Relaxed point defects in GaAl3N4 (Pmn21)

Each is one defect in a periodic cell, named by the atoms that it adds and removes. Nearby atoms may have rearranged, and its site needn't be the most stable one. Unless it was free, the lattice is the bulk crystal's, which may come from another functional.

C in place of one N atom (Al24CGa8N31, charge +1, atomic moments summing to 1.3 μB), relaxed in r2SCAN:
64
Lattice="6.2476 5.4102 -5.0391 6.2476 -5.4102 -5.0391 -6.2476 5.4102 -5.0391" pbc="T T T"
N 4.717 3.583 -13.22
N 7.773 3.595 -13.228
Al 6.239 4.478 -12.598
N 1.597 1.773 -10.747
N 4.646 1.823 -10.707
N 7.847 1.826 -10.705
N 6.243 4.457 -10.706
N 1.597 7.233 -10.701
N 3.116 4.513 -10.627
Al 1.548 3.549 -10.224
Al 3.128 0.897 -10.101
Ga 6.251 0.919 -10.068
Al 9.373 0.933 -10.063
Al 4.681 3.601 -10.081
Al 7.807 3.605 -10.085
Al 3.118 6.326 -10.079
Al 1.562 9.011 -10.083
N 4.726 -1.818 -8.188
N 7.77 -1.829 -8.182
N 3.134 0.941 -8.203
N 9.368 0.961 -8.174
N -1.513 3.587 -8.188
C 1.6 3.621 -8.194
N 4.713 3.594 -8.182
N 7.77 3.584 -8.19
N 3.135 6.398 -8.183
N -0.022 0.869 -8.124
N 6.247 0.9 -8.108
N 0 6.327 -8.118
Ga 3.128 -0.916 -7.559
Al 6.245 -0.905 -7.578
Ga 9.37 -0.892 -7.58
Al 1.551 1.675 -7.563
Al -1.564 1.802 -7.556
Al 4.686 1.809 -7.559
Al 7.806 1.809 -7.552
Al 6.251 4.504 -7.558
Al -1.576 7.227 -7.56
Al 1.566 7.234 -7.557
Al -0.084 4.577 -7.505
Ga 3.174 4.595 -7.486
N 4.651 -3.582 -5.665
N 6.238 -0.949 -5.674
N -1.6 1.821 -5.669
N 1.597 1.829 -5.686
N 4.646 1.827 -5.671
N 6.247 4.448 -5.671
N 3.122 -0.893 -5.595
N -3.12 4.506 -5.6
N -0.002 4.465 -5.646
N 3.139 4.534 -5.545
Ga 6.238 -4.529 -5.055
Al 3.133 0.91 -5.051
Ga 6.247 0.905 -5.05
Al 4.682 -1.808 -5.048
Ga -0.015 0.893 -5.045
Al -1.57 3.593 -5.037
Al 1.57 3.609 -5.038
Al 4.694 3.599 -5.032
N 3.129 0.945 -3.162
N -0.004 0.89 -3.086
Al 1.56 1.788 -2.554
Ga 3.111 -0.896 -2.522
Al -1.546 1.821 -2.518

C in place of one N atom (Al24CGa8N31, charge +3), loosely relaxed in r2SCAN:
64
Lattice="6.2476 5.4102 -5.0391 6.2476 -5.4102 -5.0391 -6.2476 5.4102 -5.0391" pbc="T T T"
N 4.729 3.571 -13.225
N 7.757 3.601 -13.216
Al 6.232 4.479 -12.577
N 1.56 1.692 -10.786
N 4.618 1.843 -10.699
N 7.822 1.837 -10.69
N 6.18 4.453 -10.687
N 1.605 7.193 -10.68
Al 1.309 3.45 -10.527
Al 3.112 0.888 -10.103
Ga 6.243 0.918 -10.081
Al 9.363 0.984 -10.09
Al 7.778 3.611 -10.068
Al 1.568 9.003 -10.067
Al 4.729 3.548 -9.94
N 2.815 4.35 -9.936
Al 3.106 6.391 -9.934
C 2.129 3.943 -8.791
N 4.709 -1.806 -8.227
N 3.136 0.977 -8.209
N 9.366 0.973 -8.179
N -1.509 3.566 -8.198
N 7.802 3.578 -8.177
N 7.737 -1.846 -8.128
N -0.015 0.886 -8.111
N 6.253 0.911 -8.134
N 4.812 3.585 -8.084
N 0.024 6.313 -8.123
N 3.168 6.456 -8.076
Ga 9.37 -0.891 -8.02
Ga 3.117 -0.923 -7.567
Al 6.175 -0.862 -7.625
Al 1.566 1.595 -7.527
Al -1.567 1.795 -7.542
Al 4.707 1.804 -7.536
Al 7.804 1.809 -7.539
Al 6.315 4.504 -7.527
Al -0.159 4.598 -7.535
Al -1.576 7.221 -7.549
Al 1.567 7.254 -7.524
Ga 3.333 4.642 -7.4
N 4.665 -3.577 -5.65
N 6.114 -0.922 -5.749
N -1.635 1.776 -5.657
N 1.585 1.833 -5.692
N 4.645 1.803 -5.661
N 0.004 4.443 -5.698
N 3.074 -0.892 -5.607
N 6.258 4.433 -5.648
N -3.121 4.5 -5.601
N 3.128 4.523 -5.465
Al 4.621 -1.801 -5.052
Al 3.133 0.897 -5.054
Ga 6.238 0.892 -5.054
Al -1.587 3.578 -5.061
Al 1.528 3.582 -5.05
Al 4.735 3.555 -5.055
Ga 6.215 -4.568 -5.037
Ga -0.036 0.881 -5.034
N 3.148 0.936 -3.17
N -0.002 0.883 -3.093
Al 1.57 1.718 -2.584
Ga 3.118 -0.905 -2.516
Al -1.507 1.859 -2.497

C in place of one N atom (Al24CGa8N31, atomic moments summing to 0.6 μB), loosely relaxed in r2SCAN:
64
Lattice="6.2476 5.4102 -5.0391 6.2476 -5.4102 -5.0391 -6.2476 5.4102 -5.0391" pbc="T T T"
N 4.724 3.567 -13.232
N 7.77 3.588 -13.226
Al 6.236 4.476 -12.6
N 1.6 1.803 -10.747
N 4.643 1.823 -10.705
N 7.847 1.824 -10.71
N 3.147 4.532 -10.675
N 6.248 4.45 -10.706
N 1.597 7.234 -10.705
Al 1.585 3.598 -10.162
Al 3.114 0.914 -10.086
Ga 6.246 0.913 -10.071
Al 9.376 0.924 -10.077
Al 4.679 3.607 -10.086
Al 7.811 3.602 -10.082
Al 3.128 6.326 -10.089
Al 1.56 9.012 -10.08
N 4.724 -1.811 -8.183
N 7.774 -1.823 -8.195
N 3.102 0.957 -8.186
N 9.362 0.964 -8.189
N -1.521 3.586 -8.185
C 1.589 3.579 -8.214
N 4.72 3.597 -8.188
N 7.77 3.589 -8.187
N 3.144 6.408 -8.194
N -0.034 0.855 -8.115
N 6.238 0.905 -8.109
N 0.007 6.291 -8.11
Ga 3.121 -0.902 -7.557
Al 6.25 -0.903 -7.578
Ga 9.379 -0.893 -7.589
Al -1.569 1.801 -7.563
Al 4.67 1.817 -7.562
Al 7.801 1.811 -7.559
Al 6.245 4.502 -7.558
Al -1.564 7.21 -7.56
Al 1.568 7.22 -7.565
Al 1.506 1.748 -7.525
Al -0.037 4.507 -7.503
Ga 3.128 4.574 -7.545
N 4.654 -3.58 -5.665
N 6.247 -0.946 -5.686
N -1.596 1.831 -5.672
N 4.644 1.822 -5.67
N 6.249 4.455 -5.668
N 3.127 -0.899 -5.59
N 1.593 1.802 -5.64
N -3.125 4.514 -5.589
N -0.008 4.466 -5.632
N 3.139 4.532 -5.567
Al 1.572 3.601 -5.056
Ga 6.251 -4.511 -5.046
Al 4.697 -1.804 -5.045
Ga -0.014 0.888 -5.035
Al 3.128 0.904 -5.041
Ga 6.248 0.894 -5.047
Al -1.57 3.6 -5.031
Al 4.689 3.601 -5.043
N 3.132 0.941 -3.151
N -0.004 0.892 -3.075
Al 1.563 1.8 -2.55
Ga 3.117 -0.9 -2.516
Al -1.549 1.823 -2.518

C in place of one N atom (Al24CGa8N31, charge +2, atomic moments summing to 1.9 μB), loosely relaxed in r2SCAN:
64
Lattice="6.2476 5.4102 -5.0391 6.2476 -5.4102 -5.0391 -6.2476 5.4102 -5.0391" pbc="T T T"
N 4.72 3.588 -13.229
N 7.775 3.591 -13.228
Al 6.244 4.475 -12.599
N 1.595 1.806 -10.711
N 4.648 1.823 -10.709
N 7.844 1.826 -10.711
N 6.249 4.461 -10.709
N 1.597 7.234 -10.706
N 3.137 4.526 -10.638
Al 1.566 3.607 -10.289
Al 3.132 0.904 -10.092
Ga 6.252 0.921 -10.071
Al 9.365 0.936 -10.075
Al 4.695 3.599 -10.095
Al 7.81 3.604 -10.09
Al 3.12 6.336 -10.094
Al 1.561 9.012 -10.083
N 4.719 -1.821 -8.19
N 7.771 -1.824 -8.172
N 3.135 0.944 -8.195
N 9.37 0.956 -8.187
N -1.537 3.578 -8.194
C 1.564 3.603 -8.161
N 4.733 3.582 -8.194
N 7.771 3.578 -8.194
N 3.125 6.377 -8.192
N -0.012 0.88 -8.12
N 6.248 0.895 -8.114
N -0.005 6.324 -8.123
Ga 3.126 -0.923 -7.555
Al 6.239 -0.904 -7.584
Ga 9.378 -0.886 -7.593
Al -1.568 1.798 -7.555
Al 4.695 1.798 -7.553
Al 7.807 1.802 -7.557
Al 6.269 4.506 -7.552
Al -1.58 7.232 -7.557
Al 1.557 7.229 -7.556
Al 1.563 1.635 -7.503
Al -0.143 4.585 -7.505
Ga 3.254 4.592 -7.51
N 4.649 -3.587 -5.669
N 6.232 -0.94 -5.672
N -1.598 1.823 -5.668
N 1.597 1.819 -5.651
N 4.645 1.824 -5.669
N -0.004 4.462 -5.653
N 6.246 4.456 -5.668
N 3.123 -0.891 -5.595
N -3.124 4.515 -5.597
N 3.124 4.521 -5.581
Al 4.675 -1.811 -5.053
Ga 6.247 0.914 -5.053
Ga 6.235 -4.523 -5.049
Ga -0.022 0.888 -5.034
Al 3.14 0.904 -5.034
Al -1.578 3.592 -5.039
Al 1.559 3.602 -5.028
Al 4.699 3.591 -5.039
N -0.003 0.891 -3.074
N 3.124 0.948 -3.145
Ga 3.096 -0.891 -2.514
Al -1.544 1.82 -2.515
Al 1.558 1.797 -2.545

C in place of one N atom (Al60CGa20N79, charge -1), relaxed in r2SCAN:
160
Lattice="-12.4952 0 0 -6.2476 -5.4102 10.0781 -6.2476 10.8203 5.0391" pbc="T T T"
N -9.372 0.956 1.889
N -3.122 0.955 1.889
N -14.028 3.581 1.857
N -10.961 3.581 1.857
N -7.773 3.589 1.89
N -4.722 3.589 1.889
N -12.495 0.898 1.966
N -6.247 0.897 1.966
Al -12.495 -0.905 2.517
Ga -9.371 -0.892 2.517
Al -6.247 -0.91 2.514
Ga -3.121 -0.892 2.517
Al -14.055 1.822 2.523
Al -10.935 1.822 2.523
Al -7.81 1.812 2.515
Al -4.684 1.811 2.515
Al -12.495 4.5 2.53
Ga -9.386 4.507 2.53
Al -6.247 4.495 2.519
Ga -3.109 4.507 2.529
N -6.247 -0.956 4.41
N -12.495 -0.947 4.411
N -14.116 1.802 4.413
N -10.874 1.802 4.413
N -7.842 1.819 4.411
N -4.653 1.819 4.411
C -12.495 4.471 4.435
N -6.247 4.458 4.411
N -17.144 7.236 4.412
N -7.847 7.236 4.412
N -14.107 7.268 4.414
N -10.883 7.268 4.414
N -15.621 -0.899 4.486
N -9.368 -0.899 4.486
N -15.652 4.513 4.492
N -9.338 4.513 4.492
Al -14.055 -1.803 5.032
Al -10.935 -1.804 5.032
Al -7.81 -1.811 5.033
Al -4.684 -1.81 5.033
Al -15.624 0.906 5.036
Ga -12.494 0.92 5.033
Al -9.366 0.906 5.036
Ga -6.247 0.894 5.034
Al -14.062 3.605 5.046
Al -10.928 3.605 5.046
Al -7.803 3.602 5.038
Al -4.692 3.602 5.038
Al -15.606 6.321 5.031
Ga -12.495 6.28 5.035
Al -9.384 6.321 5.031
Ga -6.247 6.308 5.034
Al -17.179 9.014 5.035
Al -14.06 9.021 5.036
Al -10.93 9.022 5.036
Al -7.81 9.014 5.034
N -17.218 -1.824 6.926
N -14.018 -1.821 6.927
N -10.971 -1.821 6.927
N -7.771 -1.824 6.926
N -15.623 0.946 6.931
N -9.365 0.946 6.931
N -17.225 3.584 6.933
N -7.765 3.585 6.933
N -15.619 6.364 6.934
N -9.37 6.365 6.934
N -17.219 9 6.931
N -14.022 9.007 6.933
N -10.967 9.007 6.933
N -7.77 9 6.931
N -12.494 0.897 7.009
N -6.247 0.89 7.001
N -14.048 3.573 6.963
N -10.941 3.573 6.963
N -18.742 6.303 7.006
N -12.494 6.331 7.041
Al -17.184 -3.604 7.547
Al -7.806 -3.605 7.547
Al -12.495 4.499 7.507
Al -14.056 -3.599 7.555
Al -10.934 -3.599 7.555
Ga -15.619 -0.898 7.556
Al -12.494 -0.907 7.553
Ga -9.369 -0.898 7.556
Al -6.247 -0.914 7.551
Al -17.181 1.807 7.554
Al -14.061 1.805 7.563
Al -10.927 1.805 7.563
Al -7.807 1.807 7.554
Al -18.743 4.497 7.557
Ga -15.624 4.512 7.563
Ga -9.366 4.512 7.563
Al -17.18 7.218 7.551
Al -14.053 7.222 7.556
Al -10.936 7.222 7.556
Al -7.809 7.218 7.552
N -17.147 -3.588 9.438
N -14.096 -3.581 9.448
N -10.895 -3.581 9.448
N -7.845 -3.588 9.438
N -12.495 -0.951 9.449
N -18.743 -0.949 9.438
N -17.139 1.828 9.444
N -7.851 1.828 9.444
N -12.495 4.455 9.434
N -20.34 7.236 9.449
N -17.145 7.236 9.448
N -15.618 -0.89 9.518
N -9.374 -0.89 9.518
N -14.095 1.818 9.459
N -10.895 1.818 9.46
N -18.743 4.459 9.453
N -15.623 4.521 9.534
N -9.368 4.521 9.534
N -14.099 7.235 9.455
N -10.89 7.235 9.455
Ga -18.744 -4.509 10.077
Al -15.623 -4.49 10.074
Ga -12.496 -4.505 10.076
Al -9.368 -4.491 10.074
Al -17.18 -1.806 10.063
Al -14.06 -1.802 10.076
Al -10.931 -1.803 10.076
Al -7.811 -1.806 10.063
Ga -18.742 0.904 10.072
Al -15.621 0.912 10.081
Ga -12.495 0.898 10.084
Al -9.368 0.912 10.081
Al -20.306 3.603 10.078
Al -17.18 3.603 10.078
Al -14.055 3.605 10.065
Al -10.936 3.605 10.066
Ga -18.742 6.309 10.076
Al -15.621 6.324 10.075
Ga -12.494 6.299 10.058
Al -9.368 6.325 10.076
N -18.743 0.909 12.012
N -15.623 0.951 11.974
N -9.367 0.951 11.974
N -20.267 3.591 11.97
N -17.219 3.591 11.97
N -14.021 3.587 11.968
N -10.969 3.586 11.968
N -18.743 6.308 12.045
N -12.495 6.302 12.035
N -21.864 6.366 11.97
N -15.621 6.366 11.97
N -12.495 0.892 12.051
Al -20.295 1.805 12.606
Al -17.191 1.805 12.606
Al -14.061 1.805 12.595
Al -10.929 1.805 12.595
Ga -21.866 4.513 12.596
Al -18.743 4.499 12.596
Ga -15.621 4.513 12.596
Al -12.495 4.497 12.588
N -18.743 4.471 14.491
N -12.495 4.46 14.486
N -21.872 4.529 14.565
N -15.613 4.528 14.565
